Relaxed crystal structures

Zr4In2N (I41/amd), relaxed in PBEsol:
{"group": "I4_1/amd", "origin": 2, "cell": {"a": 4.387, "c": 27.597}, "sites": [["Zr", "8e", 0, 0.25, 0.1234], ["Zr", "8e", 0, 0.25, 0.792], ["In", "8e", 0, 0.25, 0.2939], ["N", "4a", 0, 0.75, 0.125]]}

Ca4Zn2N (I41/amd), relaxed in r2SCAN:
{"group": "I4_1/amd", "origin": 2, "cell": {"a": 4.797, "c": 28.689}, "sites": [["Ca", "8e", 0, 0.25, 0.1247], ["Ca", "8e", 0, 0.25, 0.7929], ["Zn", "8e", 0, 0.25, 0.2809], ["N", "4a", 0, 0.75, 0.125]]}

Sr4Cd2N (I41/amd), relaxed in r2SCAN:
{"group": "I4_1/amd", "origin": 2, "cell": {"a": 5.213, "c": 31.489}, "sites": [["Sr", "8e", 0, 0.25, 0.1251], ["Sr", "8e", 0, 0.25, 0.7943], ["Cd", "8e", 0, 0.25, 0.2846], ["N", "4a", 0, 0.75, 0.125]]}

Na2Sr4N (I41/amd), relaxed in r2SCAN:
{"group": "I4_1/amd", "origin": 2, "cell": {"a": 5.47, "c": 34.925}, "sites": [["Na", "8e", 0, 0.25, 0.284], ["Sr", "8e", 0, 0.25, 0.1247], ["Sr", "8e", 0, 0.25, 0.8021], ["N", "4a", 0, 0.75, 0.125]]}
